Relaxed structures from a DFT study of an O vacancy holding one H in amorphous In-Ga oxide (In:Ga = 1:2)

They can include metastable forms and reference structures, such as a clean host or a free molecule. Learned potentials proposed many of the starting structures, and made any amorphous part.

A periodic cell (Ga48HIn24O107, charge +1), relaxed in r2SCAN:
180
Lattice="13.1812 0 0 0 13.1812 0 0 0 13.1812" pbc="T T T"
O 5.829 10.29 0.002
O 8.186 8.564 0.139
Ga 4.394 3.289 0.207
In 1.263 8.604 0.185
In 3.495 10.953 0.22
Ga 8.084 0.518 0.256
O 2.909 4.564 0.333
O 1.467 1.965 0.46
O 7.941 5.371 0.692
O 8.447 11.983 0.882
Ga 4.856 0.495 0.99
O 5.286 7.337 0.987
Ga 9.804 8.67 0.961
O 8.607 2.086 1.09
In 11.995 6.418 1.067
O 3.202 12.837 1.074
In 7.019 3.549 1.169
H 5.198 4.496 1.175
O 1.627 10.557 1.383
Ga 6.832 11.157 1.428
Ga 10.447 11.779 1.412
In 7.298 7.158 1.642
Ga 0.688 12.144 1.638
O 4.769 2.129 1.784
In 10.651 2.144 1.91
O 12.268 11.319 2.028
Ga 2.384 4.856 2.098
O 9.415 7.294 2.111
O 2.17 8.035 2.07
O 12.53 8.052 2.248
O 4.14 10.054 2.215
O 10.086 10.05 2.172
O 5.702 12.421 2.228
Ga 1.203 2.038 2.26
O 12.675 2.779 2.389
O 0.604 5.55 2.353
O 10.383 0.107 2.468
O 7.274 9.822 2.544
O 11.075 5.101 2.557
In 4.297 7.727 2.836
O 1.049 0.3 2.893
Ga 12.094 9.756 3
O 2.348 3.244 3.057
Ga 2.346 9.926 3.1
O 6.684 3.492 3.216
O 3.435 5.816 3.244
Ga 12.619 4.374 3.289
Ga 0.862 7.488 3.271
Ga 4.639 11.419 3.404
Ga 9.933 6.197 3.524
O 6.239 7.287 3.469
Ga 8.708 10.1 3.62
In 4.787 2.67 3.724
O 0.657 9.496 3.9
O 10.226 2.338 3.968
O 2.874 11.628 3.997
Ga 9.599 0.317 4.16
O 7.911 1.063 4.214
O 8.337 5.654 4.208
O 3.382 8.886 4.372
In 8.213 3.296 4.53
O 8.762 8.559 4.648
O 11.239 9.962 4.606
O 8.818 11.68 4.55
Ga 1.712 12.956 4.573
O 10.965 6.975 4.795
Ga 7.484 7.199 4.773
O 5.859 11.39 4.774
O 5.072 0.874 4.892
O 1.14 6.675 4.878
Ga 6.717 13.103 4.934
O 12.458 4.352 5.117
In 2.903 5.404 5.241
O 4.453 3.946 5.271
O 0.31 12.191 5.453
O 2.383 1.134 5.628
Ga 11.218 2.947 5.616
O 12.68 1.745 5.676
Ga 10.451 8.594 5.656
O 10.354 0.225 5.89
O 9.653 3.948 5.888
In 13.041 10.162 5.887
In 12.552 6.321 5.964
Ga 3.121 8.695 6.152
Ga 12.165 13.158 6.325
O 3.736 6.944 6.396
Ga 3.987 0.768 6.489
O 7.238 3.08 6.491
O 6.895 7.568 6.506
O 12.13 8.389 6.579
Ga 5.488 3.568 6.737
In 9.328 11.696 6.73
O 7.235 12.709 6.732
In 1.061 2.496 6.839
O 1.998 4.41 6.844
O 1.657 9.539 6.83
In 5.626 11.034 6.8
O 9.459 9.581 6.977
O 11.631 11.352 7.142
Ga 5.351 6.896 7.296
O 4.53 9.302 7.257
O 4.904 2.003 7.495
Ga 8.921 3.383 7.499
O 4.265 12.415 7.475
O 10.917 2.848 7.658
Ga 8.028 8.683 7.666
O 5.288 5.069 7.758
O 0.046 6.427 7.93
O 10.408 7.082 7.984
O 12.284 0.617 8.087
O 7.143 10.295 8.084
In 6.779 1.12 8.183
O 8.795 1.679 8.308
O 2.023 1.47 8.39
Ga 1.274 5.18 8.399
Ga 12.042 7.853 8.452
Ga 10.51 1.049 8.625
O 0.313 3.601 8.657
Ga 1.433 9.87 8.676
O 8.44 4.624 8.798
O 12.81 9.593 8.896
O 1.777 11.667 8.928
O 7.993 7.546 9.041
Ga 11.574 11.053 9.007
O 9.961 12.378 8.959
Ga 11.751 3.523 9.147
O 5.151 7.318 9.125
Ga 4.293 8.969 9.143
Ga 9.486 6.154 9.247
In 0.636 0.147 9.369
In 4.394 5.155 9.627
O 2.584 8.872 9.595
O 6.487 2.581 9.728
Ga 6.737 11.185 9.668
In 3.671 12.132 9.657
O 10.949 4.977 9.844
O 2.35 5.831 9.767
O 6.566 12.962 9.78
O 5.012 10.518 9.877
O 4.131 0.905 9.997
Ga 2.791 2.109 9.954
O 11.148 2.023 10.234
Ga 7.471 3.965 10.297
O 12.016 7.571 10.339
Ga 6.932 6.98 10.403
O 10.633 10.133 10.415
O 12.392 12.172 10.397
O 3.392 3.654 10.729
O 6.205 5.313 10.654
O 1.377 1.299 11.039
O 8.71 6.374 11.045
O 7.922 10.752 11
In 9.667 11.934 11.072
In 5.726 1.356 11.26
In 12.145 5.8 11.302
Ga 11.668 8.983 11.42
O 0.164 4.096 11.47
O 6.133 8.282 11.457
O 8.798 3.631 11.609
Ga 9.947 2.195 11.672
In 1.96 5.056 11.741
O 2.996 12.1 11.712
O 8.972 0.623 11.776
O 0.011 9.82 12.142
Ga 12.683 11.6 12.132
Ga 7.272 9.581 12.169
In 13.103 2.223 12.315
O 6.085 3.083 12.522
Ga 9.114 5.304 12.475
Ga 2.377 0.488 12.641
O 3.944 1.59 12.612
O 3.217 9 12.616
O 0.543 6.65 12.731
O 10.917 11.709 12.791
O 10.902 5.304 12.887
Ga 4.919 8.484 12.865
O 6.313 0.236 12.994
O 11.198 2.13 13.046
O 11.114 8.174 13.006
O 0.496 12.8 13.092

A periodic cell (Ga48HIn24O107, charge +1), relaxed in HSE06:
180
Lattice="13.1812 0 0 0 13.1812 0 0 0 13.1812" pbc="T T T"
O 8.204 8.575 0.146
Ga 8.07 0.526 0.243
In 1.283 8.609 0.16
In 3.476 10.96 0.233
Ga 4.36 3.292 0.341
O 2.89 4.57 0.356
O 1.442 1.957 0.504
O 7.961 5.431 0.652
O 8.421 11.997 0.863
O 8.62 2.105 1.041
O 5.286 7.365 0.983
Ga 9.816 8.687 0.979
Ga 4.803 0.524 1.051
In 7.083 3.616 1.091
In 12.004 6.452 1.058
O 3.176 12.822 1.088
H 5.205 4.457 1.301
O 1.618 10.563 1.395
Ga 6.812 11.174 1.411
Ga 10.44 11.794 1.41
In 7.297 7.199 1.628
Ga 0.693 12.154 1.659
O 4.523 2.106 1.935
In 10.618 2.143 1.878
O 12.258 11.35 2.044
Ga 2.309 4.903 2.091
O 9.396 7.326 2.126
O 2.156 8.055 2.055
O 4.139 10.06 2.209
O 10.065 10.083 2.177
O 5.685 12.42 2.241
Ga 1.109 2.049 2.29
O 12.573 2.788 2.315
O 0.553 5.653 2.284
O 12.487 8.089 2.266
O 10.345 0.124 2.452
O 7.259 9.839 2.521
O 11.108 5.149 2.557
In 4.291 7.714 2.831
O 1.044 0.309 2.927
Ga 12.093 9.789 3.014
O 6.835 3.439 3.128
Ga 2.348 9.927 3.094
O 1.911 3.44 3.156
Ga 12.684 4.377 3.243
O 3.418 5.815 3.22
Ga 0.839 7.516 3.25
O 6.243 7.281 3.446
Ga 4.652 11.397 3.426
Ga 9.959 6.226 3.514
Ga 8.673 10.113 3.614
In 5.116 2.525 3.806
O 0.653 9.517 3.903
O 10.236 2.341 3.967
O 2.886 11.624 4.001
Ga 9.609 0.377 4.156
O 8.361 5.668 4.193
O 7.913 1.074 4.28
O 3.379 8.878 4.353
In 8.305 3.375 4.513
O 8.727 11.712 4.538
O 8.748 8.576 4.641
O 11.23 9.99 4.616
Ga 1.739 12.95 4.596
O 1.146 6.671 4.837
O 10.942 6.991 4.824
Ga 7.484 7.202 4.753
O 5.87 11.296 4.797
O 5.184 0.742 4.918
Ga 6.862 12.944 4.96
O 12.476 4.374 5.069
O 4.482 3.847 5.229
In 2.914 5.325 5.188
O 0.337 12.193 5.49
Ga 11.271 2.977 5.603
O 2.449 1.091 5.671
O 12.717 1.759 5.702
Ga 10.445 8.613 5.658
O 10.395 0.174 5.845
O 9.728 3.99 5.887
In 12.571 6.342 5.92
In 13.038 10.168 5.894
Ga 3.088 8.646 6.124
O 3.731 6.899 6.331
Ga 12.188 13.168 6.334
O 7.278 3.247 6.397
Ga 4.078 0.721 6.479
O 6.872 7.548 6.479
O 12.127 8.403 6.569
Ga 5.519 3.567 6.727
In 9.37 11.687 6.718
In 1.114 2.486 6.842
O 2.017 4.397 6.827
O 1.656 9.536 6.819
In 5.609 10.964 6.811
O 7.294 12.602 6.784
O 9.414 9.584 6.96
O 4.492 9.247 7.244
O 11.615 11.348 7.155
Ga 5.323 6.885 7.272
Ga 8.925 3.378 7.449
O 5.035 1.954 7.464
O 4.324 12.394 7.507
O 10.917 2.815 7.642
O 5.238 5.052 7.743
Ga 8.008 8.65 7.651
O 0.045 6.43 7.884
O 10.405 7.13 8.016
O 12.286 0.588 8.102
O 7.061 10.195 8.12
O 8.781 1.644 8.181
In 6.805 1.018 8.253
O 2.003 1.493 8.434
Ga 1.265 5.184 8.369
Ga 12.057 7.859 8.443
Ga 10.502 1.049 8.612
O 0.296 3.619 8.627
Ga 1.44 9.887 8.666
O 8.484 4.585 8.793
O 12.817 9.607 8.88
O 7.957 7.474 8.989
Ga 11.585 11.066 9.023
O 1.815 11.676 8.952
O 9.968 12.389 8.987
Ga 11.736 3.523 9.118
O 5.12 7.294 9.109
Ga 4.256 8.942 9.131
Ga 9.492 6.147 9.229
In 0.65 0.141 9.379
In 4.374 5.17 9.614
O 2.55 8.841 9.575
Ga 6.701 11.117 9.683
In 3.706 12.15 9.69
O 6.584 2.491 9.799
O 10.976 4.992 9.83
O 2.334 5.813 9.753
O 6.484 12.887 9.813
O 4.967 10.478 9.889
O 4.115 0.936 10.031
Ga 2.759 2.122 10
O 11.087 2.041 10.196
Ga 7.497 3.954 10.27
O 12.056 7.58 10.337
Ga 6.926 6.957 10.386
O 10.656 10.147 10.433
O 12.425 12.166 10.403
O 6.21 5.282 10.601
O 3.387 3.674 10.723
O 8.712 6.377 11.015
O 7.931 10.721 10.986
O 1.355 1.306 11.072
In 9.656 11.926 11.076
In 5.669 1.4 11.321
In 12.174 5.806 11.284
Ga 11.685 8.981 11.422
O 0.187 4.111 11.49
O 6.152 8.256 11.461
O 8.791 3.645 11.623
Ga 9.932 2.192 11.661
In 1.977 5.064 11.742
O 3.02 12.123 11.732
O 8.96 0.616 11.768
Ga 12.678 11.606 12.144
Ga 7.287 9.562 12.167
O 0.008 9.827 12.163
In 13.111 2.262 12.355
Ga 9.145 5.334 12.445
O 6.009 3.112 12.585
O 3.227 9.022 12.614
Ga 2.36 0.487 12.671
O 3.915 1.612 12.682
O 0.571 6.673 12.701
O 10.91 11.728 12.791
O 10.924 5.349 12.864
Ga 4.927 8.508 12.858
O 11.196 2.124 13.009
O 11.112 8.192 13.011
O 6.278 0.312 13.053
O 0.502 12.788 13.109
O 5.844 10.291 13.16
